Relaxed structures from a DFT study of the reaction O-HfI3* + NH3 → O-HfI2(NH2)* + HI (co-reactant's ligand exchange; following O-H* + HfI4 → O-HfI3* + HI; the grafted Hf is bonded to one O and one OH of the surface) on α-cristobalite SiO2(101) with 4.9 single silanols per nm²

They can include metastable forms and reference structures, such as a clean host or a free molecule. Learned potentials proposed many of the starting structures, and made any amorphous part.

A slab (H18HfI3NO64Si32), relaxed in r2SCAN+rVV10 with the first 40 atoms held:
119
Lattice="12.8567 0 0 -2.0524 12.6918 0 0 0 27.5" pbc="T T F"
H 7.08 2.814 6
H 3.353 5.987 6
H -0.375 9.16 6
H 8.755 12.333 6
H 1.73 0.184 6.474
H 10.859 3.357 6.474
H 7.132 6.53 6.474
H 3.405 9.703 6.474
O 5.86 1.102 7.332
O 2.133 4.275 7.332
O 11.262 7.448 7.332
O 7.535 10.621 7.332
Si 6.589 2.542 7.355
Si 2.862 5.715 7.355
Si -0.866 8.888 7.355
Si 8.264 12.061 7.355
Si 2.254 0.295 7.843
O 9.267 0.518 7.773
Si 11.383 3.467 7.843
O 5.539 3.691 7.773
Si 7.656 6.64 7.843
O 1.812 6.864 7.773
Si 3.929 9.813 7.843
O 10.941 10.037 7.773
O 0 2.816 7.898
O 9.129 5.989 7.898
O 5.402 9.162 7.898
O 1.675 12.335 7.898
Si 5.232 0.017 8.345
O 2.383 1.84 8.29
Si 1.505 3.19 8.345
O 11.512 5.013 8.29
Si 10.634 6.363 8.345
O 7.785 8.186 8.29
Si 6.907 9.536 8.345
O 4.058 11.358 8.29
O 7.806 2.577 8.414
O 4.078 5.75 8.414
O 0.351 8.923 8.414
O 9.481 12.096 8.414
Si 1.649 8.063 8.848
Si 10.775 11.241 8.839
Si 9.106 1.718 8.854
O 10.407 2.676 8.863
Si 5.378 4.892 8.856
O 6.681 5.847 8.863
O 2.95 9.021 8.866
O -0.771 12.186 8.867
O 5.256 0.646 9.836
O 1.541 3.838 9.819
O 10.653 7.004 9.827
O 6.958 10.158 9.829
O 8.934 1.133 10.349
O 1.443 7.475 10.34
O 10.527 10.663 10.325
O 5.187 4.331 10.36
O 0.151 2.137 11.24
Si 4.659 0.413 11.316
Si 0.912 3.564 11.273
O 9.273 5.326 11.285
Si 10.028 6.754 11.291
O 5.521 8.515 11.29
Si 6.333 9.916 11.292
O 1.824 11.684 11.307
O -0.117 4.758 11.633
O 5.327 11.132 11.62
O 3.638 1.602 11.693
O 9.01 7.948 11.663
Si -1.746 10.848 11.813
Si 9.459 1.334 11.871
Si 5.712 4.521 11.884
Si 1.983 7.656 11.853
O -0.283 10.167 11.901
O 3.452 7.03 12.028
O 10.936 0.711 12.067
O 7.183 3.885 12.055
O 9.579 2.899 12.242
O -1.582 12.397 12.233
O 5.833 6.079 12.291
O 2.1 9.22 12.253
Si 1.227 10.575 12.304
O 5.842 0.411 12.416
Si 12.478 1.081 12.357
O 2.085 3.605 12.378
Si 8.718 4.259 12.379
O 11.226 6.789 12.383
Si 4.979 7.443 12.384
O 7.511 9.931 12.401
O 8.429 0.562 12.847
Si 3.4 2.764 12.804
Si -0.337 5.898 12.754
O 0.938 6.905 12.846
Si 8.835 9.094 12.801
O 10.14 10.063 12.844
Si 5.116 12.242 12.777
O 4.687 3.738 12.86
O -0.19 1.744 13.828
O 1.241 11.134 13.827
O 8.832 4.88 13.871
O 5.188 8.029 13.88
H 4.927 8.934 14.088
O 4.92 11.399 14.148
O 3.001 2.152 14.248
H 9.717 5.007 14.232
O -0.674 5.246 14.204
H 0.663 1.614 14.262
O 8.756 8.485 14.295
H -0.276 4.398 14.423
H 0.016 8.405 14.402
H -1.277 9.419 14.418
H 8.001 7.932 14.518
H 3.644 1.684 14.799
H 4.509 11.822 14.915
N -0.479 9.095 14.967
Hf 0.96 10.808 15.676
H -0.869 8.585 15.755
I 4.755 0.107 16.616
I 2.415 8.706 16.633
I -1.337 11.92 16.636

A slab (H18HfI3NO64Si32), relaxed in r2SCAN+rVV10 with the first 40 atoms held:
119
Lattice="12.8567 0 0 -2.0524 12.6918 0 0 0 27.5" pbc="T T F"
H 7.08 2.814 6
H 3.353 5.987 6
H -0.375 9.16 6
H 8.755 12.333 6
H 1.73 0.184 6.474
H 10.859 3.357 6.474
H 7.132 6.53 6.474
H 3.405 9.703 6.474
O 5.86 1.102 7.332
O 2.133 4.275 7.332
O 11.262 7.448 7.332
O 7.535 10.621 7.332
Si 6.589 2.542 7.355
Si 2.862 5.715 7.355
Si -0.866 8.888 7.355
Si 8.264 12.061 7.355
Si 2.254 0.295 7.843
O 9.267 0.518 7.773
Si 11.383 3.467 7.843
O 5.539 3.691 7.773
Si 7.656 6.64 7.843
O 1.812 6.864 7.773
Si 3.929 9.813 7.843
O 10.941 10.037 7.773
O 0 2.816 7.898
O 9.129 5.989 7.898
O 5.402 9.162 7.898
O 1.675 12.335 7.898
Si 5.232 0.017 8.345
O 2.383 1.84 8.29
Si 1.505 3.19 8.345
O 11.512 5.013 8.29
Si 10.634 6.363 8.345
O 7.785 8.186 8.29
Si 6.907 9.536 8.345
O 4.058 11.358 8.29
O 7.806 2.577 8.414
O 4.078 5.75 8.414
O 0.351 8.923 8.414
O 9.481 12.096 8.414
Si 9.106 1.721 8.844
Si 5.38 4.891 8.85
Si 10.774 11.238 8.85
O 10.409 2.674 8.864
O 6.678 5.851 8.863
Si 1.649 8.064 8.851
O 2.951 9.021 8.866
O -0.771 12.184 8.867
O 5.242 0.624 9.845
O 1.555 3.819 9.827
O 10.688 7.015 9.817
O 6.911 10.175 9.83
O 8.902 1.145 10.335
O 5.218 4.293 10.34
O 1.461 7.482 10.348
O 10.518 10.677 10.342
O 0.192 2.093 11.245
O 9.278 5.306 11.198
Si 4.649 0.397 11.328
Si 0.934 3.531 11.285
Si 10.046 6.728 11.264
O 5.515 8.509 11.288
Si 6.308 9.92 11.302
O 1.836 11.656 11.359
O -0.123 4.703 11.63
O 9.01 7.907 11.628
O 3.631 1.588 11.704
O 5.301 11.115 11.71
Si 9.481 1.347 11.832
Si 5.748 4.503 11.857
Si 1.964 7.631 11.878
O -0.305 10.156 11.901
Si 11.076 10.813 11.853
O 10.94 0.681 11.966
O 7.223 3.886 12.077
O 3.448 7.032 12.077
O 9.631 2.906 12.22
O 5.863 6.074 12.211
Si 12.465 1.056 12.349
Si 8.768 4.266 12.336
O 2.063 9.19 12.317
Si 1.192 10.55 12.339
O -1.623 12.355 12.315
O 5.85 0.439 12.412
O 2.103 3.584 12.397
O 11.213 6.729 12.383
Si 4.987 7.418 12.366
O 7.504 9.927 12.385
O 8.452 0.607 12.831
Si 3.431 2.759 12.816
O 4.72 3.739 12.836
Si -0.344 5.841 12.761
O 0.945 6.819 12.835
Si 8.795 9.037 12.77
O 10.091 10.003 12.846
Si 5.134 12.301 12.792
O -0.269 1.795 13.79
O 8.973 4.948 13.802
O 5.112 8.015 13.874
O 1.202 11.126 13.859
H 9.873 4.904 14.156
O -0.705 5.136 14.182
H 6.008 8.171 14.2
O 8.426 8.335 14.189
O 3.137 2.168 14.289
H -0.33 4.261 14.341
O 4.964 11.616 14.261
H 8.781 7.455 14.354
H 0.175 1.315 14.505
H 3.847 1.833 14.845
H 2.994 8.868 14.976
H 3.85 10.254 15.022
H 4.81 12.217 15.003
N 3.126 9.72 15.517
Hf 1.163 10.927 15.737
I 0.168 8.479 16.442
H 3.531 9.423 16.4
I -1.131 12.319 16.404
I 4.94 0.083 16.942

A slab (H18HfI3NO64Si32), relaxed in r2SCAN+rVV10 with the first 40 atoms held:
119
Lattice="12.8567 0 0 -2.0524 12.6918 0 0 0 27.5" pbc="T T F"
H 7.08 2.814 6
H 3.353 5.987 6
H -0.375 9.16 6
H 8.755 12.333 6
H 1.73 0.184 6.474
H 10.859 3.357 6.474
H 7.132 6.53 6.474
H 3.405 9.703 6.474
O 5.86 1.102 7.332
O 2.133 4.275 7.332
O 11.262 7.448 7.332
O 7.535 10.621 7.332
Si 6.589 2.542 7.355
Si 2.862 5.715 7.355
Si -0.866 8.888 7.355
Si 8.264 12.061 7.355
Si 2.254 0.295 7.843
O 9.267 0.518 7.773
Si 11.383 3.467 7.843
O 5.539 3.691 7.773
Si 7.656 6.64 7.843
O 1.812 6.864 7.773
Si 3.929 9.813 7.843
O 10.941 10.037 7.773
O 0 2.816 7.898
O 9.129 5.989 7.898
O 5.402 9.162 7.898
O 1.675 12.335 7.898
Si 5.232 0.017 8.345
O 2.383 1.84 8.29
Si 1.505 3.19 8.345
O 11.512 5.013 8.29
Si 10.634 6.363 8.345
O 7.785 8.186 8.29
Si 6.907 9.536 8.345
O 4.058 11.358 8.29
O 7.806 2.577 8.414
O 4.078 5.75 8.414
O 0.351 8.923 8.414
O 9.481 12.096 8.414
Si 9.102 1.719 8.847
Si 5.379 4.893 8.844
Si 1.652 8.064 8.849
Si 10.774 11.24 8.848
O 10.409 2.67 8.865
O 6.681 5.847 8.864
O 2.95 9.025 8.864
O -0.772 12.188 8.867
O 5.261 0.636 9.84
O 1.537 3.802 9.842
O 10.671 6.996 9.83
O 6.943 10.181 9.819
O 8.881 1.14 10.336
O 5.186 4.296 10.329
O 1.486 7.463 10.34
O 10.531 10.683 10.342
Si 4.675 0.401 11.323
O 0.181 2.099 11.309
Si 0.941 3.528 11.313
O 9.333 5.278 11.278
Si 10.063 6.72 11.299
O 5.535 8.509 11.256
Si 6.335 9.915 11.286
O 1.825 11.685 11.328
O 3.666 1.604 11.701
O -0.101 4.702 11.698
O 9.025 7.89 11.68
O 5.319 11.112 11.656
Si 9.457 1.303 11.837
Si 5.774 4.504 11.822
Si 11.102 10.802 11.847
O 10.924 0.632 11.927
Si 2.031 7.654 11.853
O -0.275 10.156 11.885
O 7.227 3.821 11.965
O 3.503 7.032 12.054
O 5.923 6.067 12.178
O 2.132 9.223 12.229
O 9.627 2.856 12.253
Si 8.745 4.212 12.349
Si 5.05 7.412 12.348
Si 1.228 10.553 12.306
O -1.616 12.344 12.338
O 5.857 0.411 12.425
Si 12.43 1.021 12.355
O 2.119 3.559 12.421
O 11.257 6.728 12.394
O 7.528 9.917 12.369
O 8.449 0.549 12.845
Si 3.479 2.779 12.799
O 4.748 3.772 12.832
Si -0.273 5.891 12.78
O 1.001 6.88 12.831
Si 8.82 9.046 12.806
O 10.129 9.997 12.844
Si 5.127 12.237 12.798
O 8.756 4.819 13.85
O 5.361 7.94 13.849
O 1.237 11.113 13.832
O 12.542 1.587 13.877
H 12.295 2.501 14.055
O -0.491 5.17 14.228
H 9.56 5.214 14.196
H 4.847 8.664 14.229
O 4.94 11.444 14.194
O 3.281 2.175 14.3
O 8.614 8.425 14.281
H 7.725 8.107 14.477
H 4.078 2.021 14.823
H -0.202 5.651 15.008
H 4.613 11.893 14.981
H -1.194 12.618 15.129
H 2.149 0.921 15.183
N 1.713 0.117 15.649
Hf 1.088 10.993 15.709
I 2.77 8.855 16.188
I -1.192 9.653 16.414
H 1.415 0.433 16.567
I 4.838 0.177 16.915

A slab (H18HfI3NO64Si32), relaxed in r2SCAN+rVV10 with the first 40 atoms held:
119
Lattice="12.8567 0 0 -2.0524 12.6918 0 0 0 27.5" pbc="T T F"
H 7.08 2.814 6
H 3.353 5.987 6
H -0.375 9.16 6
H 8.755 12.333 6
H 1.73 0.184 6.474
H 10.859 3.357 6.474
H 7.132 6.53 6.474
H 3.405 9.703 6.474
O 5.86 1.102 7.332
O 2.133 4.275 7.332
O 11.262 7.448 7.332
O 7.535 10.621 7.332
Si 6.589 2.542 7.355
Si 2.862 5.715 7.355
Si -0.866 8.888 7.355
Si 8.264 12.061 7.355
Si 2.254 0.294 7.843
O 9.266 0.518 7.774
Si 11.383 3.467 7.843
O 5.539 3.691 7.774
Si 7.656 6.64 7.843
O 1.812 6.864 7.774
Si 3.929 9.813 7.843
O 10.942 10.037 7.774
O 0 2.816 7.898
O 9.129 5.989 7.898
O 5.402 9.162 7.898
O 1.675 12.335 7.898
Si 5.232 0.017 8.345
O 2.383 1.84 8.29
Si 1.505 3.19 8.345
O 11.512 5.013 8.29
Si 10.634 6.363 8.345
O 7.785 8.186 8.29
Si 6.907 9.536 8.345
O 4.058 11.358 8.29
O 7.806 2.577 8.414
O 4.078 5.75 8.414
O 0.351 8.923 8.414
O 9.48 12.096 8.414
Si 1.65 8.065 8.844
Si 9.106 1.719 8.855
O 10.406 2.676 8.865
Si 5.376 4.889 8.853
O 6.677 5.848 8.864
O 2.952 9.02 8.865
Si 10.786 11.237 8.858
O -0.777 12.201 8.86
O 5.219 0.676 9.82
O 1.507 3.867 9.802
O 10.635 7.003 9.829
O 6.93 10.183 9.821
O 5.185 4.297 10.343
O 1.45 7.466 10.331
O 8.927 1.143 10.357
O 10.661 10.656 10.364
Si 0.834 3.657 11.246
Si 4.554 0.484 11.276
O 0.049 2.242 11.251
O 9.18 5.398 11.303
Si 9.975 6.808 11.286
O 5.468 8.563 11.275
Si 6.26 9.974 11.266
O 1.707 11.766 11.29
O 3.568 1.707 11.634
O -0.175 4.876 11.572
O 8.983 8.041 11.613
O 5.239 11.193 11.565
Si 1.942 7.71 11.848
Si 9.416 1.375 11.887
Si 5.672 4.532 11.871
Si -1.742 10.917 11.904
O 10.885 0.772 12.148
O 7.135 3.909 12.119
O 3.409 7.088 12.105
O 9.52 2.944 12.237
O 5.814 6.111 12.179
O 2.072 9.28 12.188
O -1.636 12.497 12.208
O 2.012 3.718 12.343
Si 4.958 7.46 12.348
O -0.281 10.32 12.257
O 5.753 0.484 12.367
Si 12.432 1.17 12.381
Si 8.671 4.309 12.4
O 11.147 6.845 12.406
O 7.417 10.017 12.392
Si 1.288 10.68 12.421
Si -0.389 5.975 12.744
Si 5.018 12.326 12.693
O 8.363 0.582 12.843
Si 3.309 2.849 12.766
O 0.891 6.974 12.84
Si 8.752 9.172 12.756
O 10.027 10.163 12.837
O 4.608 3.812 12.852
O -0.186 1.822 13.849
O 8.856 4.925 13.889
O 5.108 8.054 13.857
O 1.757 11.247 13.86
O 4.675 11.542 14.119
H 0.719 1.784 14.192
O 2.849 2.213 14.177
O -0.708 5.259 14.167
H 5.988 8.166 14.24
O 8.377 8.5 14.185
H 9.737 4.863 14.276
H -0.249 4.442 14.384
H 8.943 7.819 14.556
H 5.407 11.306 14.722
H 3.518 1.858 14.795
H 1.871 8.61 14.777
H 3.531 8.574 14.76
N 2.708 8.936 15.254
Hf 2.792 11.236 15.52
I 5.369 1.222 16.189
H 2.72 8.507 16.175
I 5.03 10.339 17.098
I 0.715 10.937 17.259

A slab (H17HfI2NO64Si32), relaxed in r2SCAN+rVV10 with the first 40 atoms held:
117
Lattice="12.8567 0 0 -2.0524 12.6918 0 0 0 27.5" pbc="T T F"
H 7.08 2.814 6
H 3.353 5.987 6
H -0.375 9.16 6
H 8.755 12.333 6
H 1.73 0.184 6.474
H 10.859 3.357 6.474
H 7.132 6.53 6.474
H 3.405 9.703 6.474
O 5.86 1.102 7.332
O 2.133 4.275 7.332
O 11.262 7.448 7.332
O 7.535 10.621 7.332
Si 6.589 2.542 7.355
Si 2.862 5.715 7.355
Si -0.866 8.888 7.355
Si 8.264 12.061 7.355
Si 2.254 0.295 7.843
O 9.267 0.518 7.773
Si 11.383 3.467 7.843
O 5.539 3.691 7.773
Si 7.656 6.64 7.843
O 1.812 6.864 7.773
Si 3.929 9.813 7.843
O 10.941 10.037 7.773
O 0 2.816 7.898
O 9.129 5.989 7.898
O 5.402 9.162 7.898
O 1.675 12.335 7.898
Si 5.232 0.017 8.345
O 2.383 1.84 8.29
Si 1.505 3.19 8.345
O 11.512 5.013 8.29
Si 10.634 6.363 8.345
O 7.785 8.186 8.29
Si 6.907 9.536 8.345
O 4.058 11.358 8.29
O 7.806 2.577 8.414
O 4.078 5.75 8.414
O 0.351 8.923 8.414
O 9.481 12.096 8.414
Si 1.646 8.062 8.845
Si 9.106 1.719 8.853
O 10.407 2.675 8.864
Si 5.377 4.893 8.853
O 6.681 5.848 8.863
O 2.951 9.018 8.866
Si 10.784 11.238 8.852
O -0.774 12.197 8.861
O 5.244 0.664 9.825
O 1.53 3.838 9.817
O 10.639 7.002 9.826
O 6.93 10.173 9.83
O 1.417 7.45 10.32
O 8.925 1.14 10.355
O 5.185 4.331 10.354
O 10.627 10.66 10.351
O 0.069 2.179 11.231
O 5.512 8.484 11.237
Si 4.572 0.43 11.269
Si 0.857 3.594 11.257
O 9.221 5.347 11.283
Si 9.997 6.77 11.287
Si 6.301 9.895 11.287
O 1.762 11.693 11.252
O 3.571 1.633 11.637
O -0.163 4.799 11.587
O 8.984 7.977 11.637
O 5.26 11.09 11.649
Si 1.933 7.647 11.837
Si 9.423 1.353 11.884
Si 5.671 4.526 11.887
Si -1.743 10.885 11.882
O 3.405 7.005 12.012
O 10.89 0.741 12.135
O 7.14 3.9 12.105
O -0.278 10.259 12.145
O 2.087 9.216 12.181
O -1.618 12.456 12.232
O 9.515 2.913 12.27
O 5.786 6.085 12.301
Si 4.922 7.448 12.335
O 5.765 0.436 12.378
Si 12.441 1.127 12.372
O 2.017 3.618 12.38
Si 8.678 4.292 12.392
O 11.178 6.795 12.389
O 7.452 9.926 12.414
Si 1.282 10.603 12.358
Si 5.035 12.276 12.707
O 8.367 0.551 12.834
Si 3.334 2.771 12.781
O 4.629 3.744 12.841
Si -0.378 5.91 12.75
O 0.91 6.89 12.833
Si 8.808 9.108 12.795
O 10.047 10.14 12.83
O 5.099 8.24 13.742
O -0.191 1.802 13.836
O 1.669 11.197 13.81
O 8.817 4.933 13.876
H 0.689 1.7 14.226
O 2.995 2.121 14.214
H 9.711 5.062 14.218
O -0.722 5.186 14.163
O 4.644 11.607 14.189
H -0.358 4.309 14.322
O 8.712 8.459 14.268
H 8.171 7.674 14.385
H 4.617 8.002 14.54
H 5.183 10.86 14.492
H 3.735 1.684 14.708
H 5.943 1.362 15.089
Hf 2.61 11.643 15.427
N 5.157 0.929 15.56
H 4.968 1.449 16.409
I 3.938 9.623 16.791
I 0.49 11.902 17.103

A slab (H17HfI2NO64Si32), relaxed in r2SCAN+rVV10 with the first 40 atoms held:
117
Lattice="12.8567 0 0 -2.0524 12.6918 0 0 0 27.5" pbc="T T F"
H 7.08 2.814 6
H 3.353 5.987 6
H -0.375 9.16 6
H 8.755 12.333 6
H 1.73 0.184 6.474
H 10.859 3.357 6.474
H 7.132 6.53 6.474
H 3.405 9.703 6.474
O 5.86 1.102 7.332
O 2.133 4.275 7.332
O 11.262 7.448 7.332
O 7.535 10.621 7.332
Si 6.589 2.542 7.355
Si 2.862 5.715 7.355
Si -0.866 8.888 7.355
Si 8.264 12.061 7.355
Si 2.254 0.295 7.843
O 9.267 0.518 7.773
Si 11.383 3.467 7.843
O 5.539 3.691 7.773
Si 7.656 6.64 7.843
O 1.812 6.864 7.773
Si 3.929 9.813 7.843
O 10.941 10.037 7.773
O 0 2.816 7.898
O 9.129 5.989 7.898
O 5.402 9.162 7.898
O 1.675 12.335 7.898
Si 5.232 0.017 8.345
O 2.383 1.84 8.29
Si 1.505 3.19 8.345
O 11.512 5.013 8.29
Si 10.634 6.363 8.345
O 7.785 8.186 8.29
Si 6.907 9.536 8.345
O 4.058 11.358 8.29
O 7.806 2.577 8.414
O 4.078 5.75 8.414
O 0.351 8.923 8.414
O 9.481 12.096 8.414
Si 1.644 8.062 8.846
Si 9.107 1.72 8.855
O 10.408 2.675 8.865
Si 5.375 4.893 8.864
O 6.682 5.844 8.864
O 2.953 9.015 8.867
Si 10.784 11.238 8.854
O -0.774 12.198 8.861
O 5.223 0.663 9.833
O 1.525 3.861 9.802
O 10.643 6.994 9.828
O 6.978 10.143 9.833
O 1.393 7.466 10.323
O 8.925 1.154 10.36
O 5.172 4.37 10.384
O 10.625 10.667 10.355
O 0.109 2.154 11.198
Si 0.857 3.591 11.236
O 5.518 8.451 11.233
O 1.748 11.654 11.223
Si 4.573 0.384 11.282
O 9.214 5.316 11.261
Si 9.988 6.742 11.278
Si 6.319 9.859 11.269
O -0.191 4.766 11.582
O 8.971 7.947 11.626
O 5.273 11.063 11.554
O 3.576 1.565 11.733
Si 1.899 7.643 11.846
Si 9.408 1.346 11.898
Si 5.631 4.537 11.935
Si 11.09 10.883 11.894
O 3.376 7.01 11.995
O 10.893 0.776 12.138
O 7.112 3.939 12.136
O 2.048 9.203 12.229
O -0.301 10.263 12.176
O 9.46 2.899 12.321
O 2.037 3.64 12.33
Si 4.881 7.463 12.347
O -1.645 12.45 12.265
O 5.771 0.338 12.384
Si 12.446 1.145 12.365
Si 8.657 4.299 12.403
O 5.722 6.088 12.405
O 11.158 6.766 12.393
O 7.436 9.888 12.43
Si 1.262 10.605 12.369
Si -0.4 5.875 12.748
Si 5.064 12.193 12.677
O 8.382 0.477 12.814
Si 3.303 2.755 12.811
O 0.887 6.857 12.829
Si 8.794 9.066 12.795
O 10.019 10.12 12.825
O 4.602 3.715 12.873
O 4.973 8.345 13.724
O -0.167 1.865 13.806
O 1.662 11.261 13.793
O 8.844 5.005 13.858
H 0.763 1.911 14.093
H 4.95 10.407 14.069
O 4.71 11.354 14.077
O 2.766 2.189 14.226
H 9.739 5.008 14.222
O -0.737 5.139 14.157
O 8.68 8.379 14.249
H -0.425 4.233 14.273
H 8.496 7.436 14.293
H 4.589 8.017 14.544
H 3.161 1.515 14.819
Hf 2.763 11.873 15.26
I 6.253 1.514 15.747
H 0.22 12.406 16.018
N 3.218 0.06 16.139
I 3.296 9.683 16.81
H 3.245 0.67 16.945

A slab (H17HfI2NO64Si32), relaxed in r2SCAN+rVV10 with the first 40 atoms held:
117
Lattice="12.8567 0 0 -2.0524 12.6918 0 0 0 27.5" pbc="T T F"
H 7.08 2.814 6
H 3.353 5.987 6
H -0.375 9.16 6
H 8.755 12.333 6
H 1.73 0.184 6.474
H 10.859 3.357 6.474
H 7.132 6.53 6.474
H 3.405 9.703 6.474
O 5.86 1.102 7.332
O 2.133 4.275 7.332
O 11.262 7.448 7.332
O 7.535 10.621 7.332
Si 6.589 2.542 7.355
Si 2.862 5.715 7.355
Si -0.866 8.888 7.355
Si 8.264 12.061 7.355
Si 2.254 0.295 7.843
O 9.267 0.518 7.773
Si 11.383 3.467 7.843
O 5.539 3.691 7.773
Si 7.656 6.64 7.843
O 1.812 6.864 7.773
Si 3.929 9.813 7.843
O 10.941 10.037 7.773
O 0 2.816 7.898
O 9.129 5.989 7.898
O 5.402 9.162 7.898
O 1.675 12.335 7.898
Si 5.232 0.017 8.345
O 2.383 1.84 8.29
Si 1.505 3.19 8.345
O 11.512 5.013 8.29
Si 10.634 6.363 8.345
O 7.785 8.186 8.29
Si 6.907 9.536 8.345
O 4.058 11.358 8.29
O 7.806 2.577 8.414
O 4.078 5.75 8.414
O 0.351 8.923 8.414
O 9.481 12.096 8.414
Si 1.644 8.062 8.843
Si 9.105 1.719 8.857
O 10.408 2.673 8.866
Si 5.378 4.897 8.86
O 6.684 5.845 8.862
O 2.951 9.015 8.867
Si 10.783 11.238 8.853
O -0.775 12.197 8.862
O 5.232 0.652 9.834
O 1.528 3.83 9.821
O 10.644 6.998 9.827
O 6.981 10.166 9.824
O 1.389 7.449 10.313
O 8.907 1.154 10.363
O 5.185 4.388 10.384
O 10.62 10.66 10.351
O 0.064 2.16 11.226
O 5.524 8.458 11.182
Si 4.573 0.405 11.285
Si 0.852 3.574 11.257
O 9.25 5.305 11.266
Si 10 6.743 11.28
Si 6.315 9.87 11.254
O 1.72 11.69 11.252
O -0.169 4.778 11.593
O 8.968 7.933 11.633
O 5.269 11.071 11.557
O 3.601 1.623 11.686
Si 1.907 7.646 11.827
Si 9.389 1.333 11.902
Si 5.654 4.587 11.926
Si 11.084 10.873 11.891
O 3.385 7.019 11.983
O 10.869 0.742 12.126
O 7.125 3.971 12.141
O 2.058 9.213 12.179
O -0.308 10.25 12.167
O 9.456 2.885 12.329
Si 4.884 7.503 12.328
O -1.652 12.441 12.257
O 5.767 0.355 12.387
Si 12.417 1.121 12.372
O 2.009 3.59 12.381
Si 8.677 4.298 12.409
O 5.747 6.138 12.389
O 11.175 6.781 12.389
O 7.429 9.884 12.418
Si 1.252 10.6 12.363
Si 5.042 12.195 12.686
O 8.36 0.481 12.836
Si 3.344 2.782 12.799
Si -0.384 5.892 12.751
O 0.903 6.875 12.833
Si 8.785 9.061 12.792
O 10.012 10.112 12.821
O 4.611 3.78 12.861
O 4.971 8.405 13.682
O -0.225 1.813 13.83
O 1.658 11.188 13.812
O 8.868 4.997 13.866
H 4.976 10.364 13.961
O 4.709 11.303 14.07
H 0.64 1.692 14.242
O 2.979 2.158 14.248
H 9.767 5.02 14.22
O -0.726 5.171 14.166
H -0.367 4.289 14.318
H 8.447 7.45 14.299
O 8.663 8.386 14.251
H 4.289 8.44 14.385
H 3.697 1.913 14.852
Hf 2.781 11.343 15.369
N 3.61 9.538 15.883
I 5.878 1.146 16.033
H 4.558 9.485 16.247
H 3.042 8.907 16.439
I 0.769 11.306 17.207

A slab (H17HfI2NO64Si32), relaxed in r2SCAN+rVV10 with the first 40 atoms held:
117
Lattice="12.8567 0 0 -2.0524 12.6918 0 0 0 27.5" pbc="T T F"
H 7.08 2.814 6
H 3.353 5.987 6
H -0.375 9.16 6
H 8.755 12.333 6
H 1.73 0.184 6.474
H 10.859 3.357 6.474
H 7.132 6.53 6.474
H 3.405 9.703 6.474
O 5.86 1.102 7.332
O 2.133 4.275 7.332
O 11.262 7.448 7.332
O 7.535 10.621 7.332
Si 6.589 2.542 7.355
Si 2.862 5.715 7.355
Si -0.866 8.888 7.355
Si 8.264 12.061 7.355
Si 2.254 0.294 7.843
O 9.266 0.518 7.774
Si 11.383 3.467 7.843
O 5.539 3.691 7.774
Si 7.656 6.64 7.843
O 1.812 6.864 7.774
Si 3.929 9.813 7.843
O 10.942 10.037 7.774
O 0 2.816 7.898
O 9.129 5.989 7.898
O 5.402 9.162 7.898
O 1.675 12.335 7.898
Si 5.232 0.017 8.345
O 2.383 1.84 8.29
Si 1.505 3.19 8.345
O 11.512 5.013 8.29
Si 10.634 6.363 8.345
O 7.785 8.186 8.29
Si 6.907 9.536 8.345
O 4.058 11.358 8.29
O 7.806 2.577 8.414
O 4.078 5.75 8.414
O 0.351 8.923 8.414
O 9.48 12.096 8.414
Si 1.648 8.063 8.845
Si 9.106 1.719 8.853
O 10.407 2.675 8.864
Si 5.377 4.893 8.852
O 6.68 5.848 8.864
O 2.951 9.019 8.866
Si 10.784 11.238 8.853
O -0.774 12.197 8.861
O 5.247 0.667 9.823
O 1.529 3.838 9.818
O 10.633 7.001 9.827
O 6.926 10.179 9.828
O 5.18 4.322 10.349
O 1.43 7.452 10.323
O 8.926 1.135 10.353
O 10.629 10.658 10.351
O 0.069 2.188 11.24
O 5.519 8.49 11.242
Si 4.575 0.437 11.268
Si 0.859 3.601 11.261
O 9.223 5.359 11.308
Si 9.999 6.781 11.295
Si 6.3 9.905 11.285
O 1.765 11.7 11.251
O 3.573 1.64 11.633
O -0.155 4.81 11.593
O 8.991 7.992 11.645
O 5.256 11.097 11.65
Si 1.946 7.656 11.84
Si 9.43 1.353 11.879
Si 5.678 4.518 11.878
Si -1.735 10.887 11.88
O 3.417 7.016 12.029
O 10.895 0.736 12.13
O 7.145 3.885 12.087
O -0.269 10.261 12.142
O 2.1 9.226 12.176
O -1.61 12.459 12.222
O 9.525 2.914 12.257
O 5.801 6.079 12.277
Si 4.942 7.443 12.336
O 5.767 0.445 12.378
Si 12.444 1.126 12.373
O 2.022 3.624 12.381
Si 8.677 4.285 12.397
O 11.188 6.811 12.388
O 7.455 9.946 12.408
Si 1.29 10.609 12.356
Si 5.037 12.287 12.705
O 8.372 0.555 12.832
Si 3.339 2.776 12.78
O 4.634 3.747 12.84
Si -0.37 5.925 12.753
O 0.92 6.903 12.834
Si 8.808 9.128 12.797
O 10.06 10.143 12.834
O -0.192 1.788 13.842
O 5.153 8.21 13.754
O 1.677 11.203 13.809
O 8.786 4.892 13.894
H 0.688 1.687 14.231
O 3.002 2.123 14.213
H 9.667 5.084 14.239
O -0.713 5.211 14.17
O 4.647 11.627 14.193
H -0.335 4.343 14.346
O 8.69 8.497 14.277
H 7.96 7.897 14.45
H 4.639 8 14.54
H 5.211 10.91 14.523
H 3.74 1.683 14.705
H 5.946 1.362 15.134
Hf 2.62 11.636 15.428
N 5.151 0.922 15.583
H 4.933 1.439 16.427
I 3.98 9.622 16.78
I 0.502 11.85 17.114
